Relaxed structures from a DFT study of CH3CC adsorbed on Si-terminated NbSi2(10-12)

They can include metastable forms and reference structures, such as a clean host or a free molecule. Learned potentials proposed many of the starting structures, and made any amorphous part.

A slab (C3H3Nb27Si60), relaxed in rev-vdW-DF2 with the first 45 atoms held:
93
Lattice="14.3393 0 0 -4.658 10.7008 0 0 0 22.5" pbc="T T F"
Si 10.837 1.617 6
Si 6.56 2.243 6.037
Si -0.275 5.184 6
Si 9.787 5.81 6.037
Si 2.952 8.751 6
Si -1.325 9.377 6.037
Si 13.782 0.504 6.487
Si 2.67 4.071 6.487
Si 5.897 7.638 6.487
Nb 8.364 0.541 6.881
Si 4.105 1.081 6.863
Nb 11.592 4.108 6.881
Si 7.332 4.648 6.863
Nb 0.479 7.674 6.881
Si 10.559 8.215 6.863
Nb 0.284 2.986 7.313
Nb 3.511 6.553 7.313
Nb 6.738 10.12 7.313
Nb 1.702 0.082 7.744
Nb 4.929 3.648 7.744
Nb 8.156 7.215 7.744
Si 9.119 3.031 7.763
Si -1.993 6.598 7.763
Si 1.234 10.165 7.763
Si 12.238 1.901 8.138
Si 1.126 5.468 8.138
Si 4.353 9.035 8.138
Si 6.803 2.023 8.588
Si 2.526 2.649 8.626
Si 10.03 5.59 8.588
Si 5.753 6.216 8.626
Si -1.082 9.157 8.588
Si 8.981 9.783 8.626
Si 9.748 0.911 9.076
Si -1.364 4.478 9.076
Si 1.863 8.045 9.076
Nb 4.331 0.947 9.47
Si 0.071 1.487 9.451
Nb 7.558 4.514 9.47
Si 3.298 5.054 9.451
Nb 10.785 8.081 9.47
Si 6.525 8.621 9.451
Nb 10.589 3.393 9.901
Nb -0.523 6.96 9.901
Nb 2.704 10.526 9.901
Nb 12.002 0.492 10.31
Si 5.088 3.448 10.322
Nb 0.894 4.065 10.317
Si 8.31 6.992 10.321
Nb 4.123 7.626 10.313
Si -2.8 10.555 10.317
Si 8.227 2.302 10.705
Si 11.448 5.868 10.709
Si 0.334 9.434 10.703
Si 12.827 3.063 11.174
Si 1.712 6.619 11.216
Si 4.95 10.198 11.174
Si 2.722 2.44 11.299
Si 5.952 5.993 11.259
Si 9.163 9.553 11.257
Si 5.727 1.296 11.679
Si 8.94 4.9 11.709
Si -2.183 8.455 11.723
Nb 0.299 1.364 12.026
Nb 3.534 4.949 12.021
Nb 6.747 8.505 12.054
Si 10.451 1.901 12.207
Si -0.657 5.492 12.226
Si 2.561 9.087 12.179
Nb 3.338 0.188 12.398
Nb 6.607 3.756 12.39
Nb 9.806 7.333 12.41
Nb 0.095 8.036 12.849
Si 12.255 0.23 12.947
Nb 7.953 0.907 12.868
Nb 11.196 4.451 12.859
Si 0.96 3.756 12.951
Si 4.294 7.439 12.956
Si 7.418 6.19 13.212
Si -3.688 9.768 13.202
Si 4.215 2.647 13.275
Si 12.81 2.586 13.579
Si 8.921 3.309 13.6
Si -2.188 6.869 13.616
Si 4.944 9.791 13.58
Si 1.012 10.444 13.618
Si 1.97 6.473 13.748
C 2.286 4.612 13.958
C 3.505 4.017 14.36
H 5.355 4.258 15.491
C 4.295 4.547 15.53
H 4.236 5.647 15.598
H 3.863 4.136 16.46

A slab (C3H3Nb27Si60), relaxed in rev-vdW-DF2 with the first 45 atoms held:
93
Lattice="14.3393 0 0 -4.658 10.7008 0 0 0 22.5" pbc="T T F"
Si 10.837 1.617 6
Si 6.56 2.243 6.037
Si -0.275 5.184 6
Si 9.787 5.81 6.037
Si 2.952 8.751 6
Si -1.325 9.377 6.037
Si 13.782 0.504 6.487
Si 2.67 4.071 6.487
Si 5.897 7.638 6.487
Nb 8.364 0.541 6.881
Si 4.105 1.081 6.863
Nb 11.592 4.108 6.881
Si 7.332 4.648 6.863
Nb 0.479 7.674 6.881
Si 10.559 8.215 6.863
Nb 0.284 2.986 7.313
Nb 3.511 6.553 7.313
Nb 6.738 10.12 7.313
Nb 1.702 0.082 7.744
Nb 4.929 3.648 7.744
Nb 8.156 7.215 7.744
Si 9.119 3.031 7.763
Si -1.993 6.598 7.763
Si 1.234 10.165 7.763
Si 12.238 1.901 8.138
Si 1.126 5.468 8.138
Si 4.353 9.035 8.138
Si 6.803 2.023 8.588
Si 2.526 2.649 8.626
Si 10.03 5.59 8.588
Si 5.753 6.216 8.626
Si -1.082 9.157 8.588
Si 8.981 9.783 8.626
Si 9.748 0.911 9.076
Si -1.364 4.478 9.076
Si 1.863 8.045 9.076
Nb 4.331 0.947 9.47
Si 0.071 1.487 9.451
Nb 7.558 4.514 9.47
Si 3.298 5.054 9.451
Nb 10.785 8.081 9.47
Si 6.525 8.621 9.451
Nb 10.589 3.393 9.901
Nb -0.523 6.96 9.901
Nb 2.704 10.526 9.901
Nb 12.003 0.492 10.304
Si 5.078 3.421 10.318
Nb 0.892 4.06 10.304
Si 8.318 6.99 10.344
Nb 4.122 7.62 10.334
Si -2.794 10.56 10.324
Si 8.228 2.3 10.706
Si 11.467 5.852 10.691
Si 0.341 9.438 10.714
Si 12.829 3.058 11.163
Si 6.006 5.99 11.152
Si 1.729 6.629 11.176
Si 9.182 9.576 11.222
Si 4.955 10.196 11.188
Si 2.721 2.429 11.251
Si 5.709 1.315 11.707
Si 8.931 4.878 11.685
Si -2.161 8.432 11.708
Nb 0.302 1.391 12.043
Nb 3.533 4.935 12.049
Nb 6.779 8.471 12.071
Si 10.454 1.908 12.226
Si -0.638 5.461 12.215
Si 2.563 9.051 12.189
Nb 3.363 0.203 12.412
Nb 6.573 3.744 12.401
Nb 9.817 7.363 12.466
Si 12.244 0.262 12.929
Nb 7.973 0.882 12.854
Si 1.158 3.824 12.939
Nb 11.185 4.478 12.864
Nb 0.087 8.021 12.879
Si 4.423 7.346 12.996
Si -3.629 9.812 13.135
Si 4.189 2.611 13.204
Si 6.517 6.085 13.503
Si 12.874 2.687 13.57
Si 8.919 3.296 13.603
Si 1.763 6.226 13.576
Si -2.148 6.838 13.618
Si 4.883 9.709 13.599
Si 1.042 10.428 13.604
C 7.89 7.363 13.731
C 8.935 7.67 14.478
C 9.226 7.902 15.906
H 10.294 7.813 16.142
H 8.9 8.925 16.169
H 8.643 7.206 16.532

A slab (C3H3Nb27Si60), relaxed in rev-vdW-DF2 with the first 45 atoms held:
93
Lattice="14.3393 0 0 -4.658 10.7008 0 0 0 22.5" pbc="T T F"
Si 10.837 1.617 6
Si 6.56 2.243 6.037
Si -0.275 5.184 6
Si 9.787 5.81 6.037
Si 2.952 8.751 6
Si -1.325 9.377 6.037
Si 13.782 0.504 6.487
Si 2.67 4.071 6.487
Si 5.897 7.638 6.487
Nb 8.364 0.541 6.881
Si 4.105 1.081 6.863
Nb 11.592 4.108 6.881
Si 7.332 4.648 6.863
Nb 0.479 7.674 6.881
Si 10.559 8.215 6.863
Nb 0.284 2.986 7.313
Nb 3.511 6.553 7.313
Nb 6.738 10.12 7.313
Nb 1.702 0.082 7.744
Nb 4.929 3.648 7.744
Nb 8.156 7.215 7.744
Si 9.119 3.031 7.763
Si -1.993 6.598 7.763
Si 1.234 10.165 7.763
Si 12.238 1.901 8.138
Si 1.126 5.468 8.138
Si 4.353 9.035 8.138
Si 6.803 2.023 8.588
Si 2.526 2.649 8.626
Si 10.03 5.59 8.588
Si 5.753 6.216 8.626
Si -1.082 9.157 8.588
Si 8.981 9.783 8.626
Si 9.748 0.911 9.076
Si -1.364 4.478 9.076
Si 1.863 8.045 9.076
Nb 4.331 0.947 9.47
Si 0.071 1.487 9.451
Nb 7.558 4.514 9.47
Si 3.298 5.054 9.451
Nb 10.785 8.081 9.47
Si 6.525 8.621 9.451
Nb 10.589 3.393 9.901
Nb -0.523 6.96 9.901
Nb 2.704 10.526 9.901
Nb 12.009 0.49 10.309
Si 5.072 3.421 10.31
Nb 0.897 4.051 10.303
Si 8.325 6.997 10.335
Nb 4.121 7.615 10.3
Si -2.798 10.567 10.334
Si 8.252 2.279 10.672
Si 11.435 5.875 10.719
Si 0.327 9.436 10.709
Si 12.838 3.069 11.182
Si 6.004 6.008 11.179
Si 1.727 6.611 11.164
Si 4.951 10.187 11.171
Si 2.76 2.469 11.331
Si 9.184 9.557 11.257
Si 5.698 1.31 11.689
Si -2.196 8.469 11.718
Si 8.901 4.903 11.772
Nb 0.315 1.386 12.047
Nb 6.744 8.509 12.047
Nb 3.591 4.951 12.078
Si 10.479 1.888 12.19
Si -0.651 5.467 12.203
Si 2.566 9.036 12.2
Nb 6.604 3.726 12.349
Nb 3.354 0.206 12.449
Nb 9.794 7.333 12.447
Nb 7.968 0.885 12.839
Si 12.271 0.213 12.949
Si 1.15 3.821 12.938
Nb 11.185 4.453 12.869
Si 4.356 7.434 12.916
Nb 0.083 8.019 12.854
Si -3.72 9.76 13.236
Si 7.126 6.205 13.341
Si 4.273 2.597 13.397
Si 12.787 2.581 13.574
Si 8.951 3.217 13.583
Si 1.766 6.224 13.579
Si -2.189 6.857 13.593
Si 4.966 9.797 13.585
Si 1.052 10.416 13.608
C 4.963 4.329 13.721
C 6.094 4.908 14.352
C 6.513 4.535 15.758
H 6.393 3.453 15.936
H 7.556 4.811 15.973
H 5.87 5.068 16.479

A slab (C3H3Nb27Si60), relaxed in rev-vdW-DF2 with the first 45 atoms held:
93
Lattice="14.3393 0 0 -4.658 10.7008 0 0 0 22.5" pbc="T T F"
Si 10.837 1.617 6
Si 6.56 2.243 6.037
Si -0.275 5.184 6
Si 9.787 5.81 6.037
Si 2.952 8.751 6
Si -1.325 9.377 6.037
Si 13.782 0.504 6.487
Si 2.67 4.071 6.487
Si 5.897 7.638 6.487
Nb 8.364 0.541 6.881
Si 4.105 1.081 6.863
Nb 11.592 4.108 6.881
Si 7.332 4.648 6.863
Nb 0.479 7.674 6.881
Si 10.559 8.215 6.863
Nb 0.284 2.986 7.313
Nb 3.511 6.553 7.313
Nb 6.738 10.12 7.313
Nb 1.702 0.082 7.744
Nb 4.929 3.648 7.744
Nb 8.156 7.215 7.744
Si 9.119 3.031 7.763
Si -1.993 6.598 7.763
Si 1.234 10.165 7.763
Si 12.238 1.901 8.138
Si 1.126 5.468 8.138
Si 4.353 9.035 8.138
Si 6.803 2.023 8.588
Si 2.526 2.649 8.626
Si 10.03 5.59 8.588
Si 5.753 6.216 8.626
Si -1.082 9.157 8.588
Si 8.981 9.783 8.626
Si 9.748 0.911 9.076
Si -1.364 4.478 9.076
Si 1.863 8.045 9.076
Nb 4.331 0.947 9.47
Si 0.071 1.487 9.451
Nb 7.558 4.514 9.47
Si 3.298 5.054 9.451
Nb 10.785 8.081 9.47
Si 6.525 8.621 9.451
Nb 10.589 3.393 9.901
Nb -0.523 6.96 9.901
Nb 2.704 10.526 9.901
Nb 12.002 0.493 10.304
Si 5.102 3.433 10.35
Nb 0.898 4.059 10.342
Si 8.321 6.993 10.324
Nb 4.118 7.624 10.301
Si -2.814 10.552 10.31
Si 8.235 2.286 10.7
Si 11.457 5.866 10.712
Si 0.348 9.433 10.703
Si 2.77 2.416 11.15
Si 12.841 3.061 11.174
Si 5.977 6.019 11.177
Si 1.728 6.625 11.187
Si 4.938 10.2 11.175
Si 9.169 9.562 11.252
Si 5.694 1.331 11.712
Si 8.959 4.864 11.696
Si -2.181 8.436 11.704
Nb 0.302 1.365 12.047
Nb 6.746 8.522 12.043
Nb 3.582 4.944 12.094
Si 10.46 1.9 12.219
Si -0.659 5.486 12.199
Si 2.552 9.06 12.225
Nb 3.34 0.16 12.378
Nb 9.823 7.335 12.409
Nb 6.561 3.836 12.478
Si 12.263 0.257 12.936
Nb 7.951 0.91 12.875
Nb 11.195 4.454 12.876
Si 4.329 7.432 12.907
Nb 0.084 8.022 12.855
Si 1.22 3.778 13.001
Si 7.492 6.243 13.101
Si -3.699 9.742 13.202
Si 3.315 2.451 13.507
Si 12.883 2.664 13.572
Si 8.935 3.292 13.619
Si 1.676 6.172 13.601
Si -2.189 6.856 13.61
Si 4.985 9.823 13.582
Si 1.014 10.448 13.611
C 4.667 3.65 13.722
C 5.28 4.742 14.155
H 5.723 6.484 15.38
C 5.297 5.473 15.455
H 4.285 5.54 15.887
H 5.934 4.9 16.151
